Relaxed crystal structures

Y3Sn5 (Fdd2), relaxed in r2SCAN:
{"group": "Fdd2", "cell": {"a": 6.185, "b": 18.436, "c": 15.249}, "sites": [["Y", "8a", 0, 0, 0], ["Y", "16b", 0.0086, 0.17, 0.5075], ["Sn", "8a", 0, 0, 0.469], ["Sn", "16b", -0.0149, 0.1649, 0.0886], ["Sn", "16b", 0.0628, 0.1851, 0.9013]]}

Ba3Bi5 (Fdd2), relaxed in r2SCAN:
{"group": "Fdd2", "cell": {"a": 7.165, "b": 21.989, "c": 16.093}, "sites": [["Ba", "8a", 0, 0, 0], ["Ba", "16b", 0.0324, 0.1669, 0.5126], ["Bi", "8a", 0, 0, 0.4395], ["Bi", "16b", 0.0281, 0.1598, 0.0884], ["Bi", "16b", 0.0895, 0.1951, 0.9033]]}

Ba3Bi5 (Fdd2), relaxed in PBEsol:
{"group": "Fdd2", "cell": {"a": 7.048, "b": 21.498, "c": 15.864}, "sites": [["Ba", "8a", 0, 0, 0], ["Ba", "16b", 0.0329, 0.169, 0.5124], ["Bi", "8a", 0, 0, 0.4492], ["Bi", "16b", 0.0246, 0.1605, 0.0896], ["Bi", "16b", 0.0893, 0.1937, 0.9001]]}

Sr3Bi5 (Fdd2), relaxed in r2SCAN:
{"group": "Fdd2", "cell": {"a": 6.869, "b": 20.816, "c": 16.245}, "sites": [["Sr", "8a", 0, 0, 0], ["Sr", "16b", 0.0235, 0.169, 0.5128], ["Bi", "8a", 0, 0, 0.4609], ["Bi", "16b", 0.0105, 0.164, 0.0898], ["Bi", "16b", 0.0818, 0.1934, 0.9]]}

Pm3Si5 (Fdd2), relaxed in r2SCAN:
{"group": "Fdd2", "cell": {"a": 5.801, "b": 17.373, "c": 13.809}, "sites": [["Pm", "8a", 0, 0, 0], ["Pm", "16b", 0.0067, 0.1687, 0.4964], ["Si", "8a", 0, 0, 0.5698], ["Si", "16b", 0.0079, 0.33, 0.5852], ["Si", "16b", 0.0192, 0.164, 0.9138]]}

La3Ge5 (Fdd2), relaxed in r2SCAN:
{"group": "Fdd2", "cell": {"a": 6.111, "b": 18.271, "c": 14.384}, "sites": [["La", "8a", 0, 0, 0], ["La", "16b", -0.0049, 0.168, 0.5051], ["Ge", "8a", 0, 0, 0.4328], ["Ge", "16b", -0.0213, 0.1619, 0.0856], ["Ge", "16b", 0.0215, 0.1743, 0.9133]]}
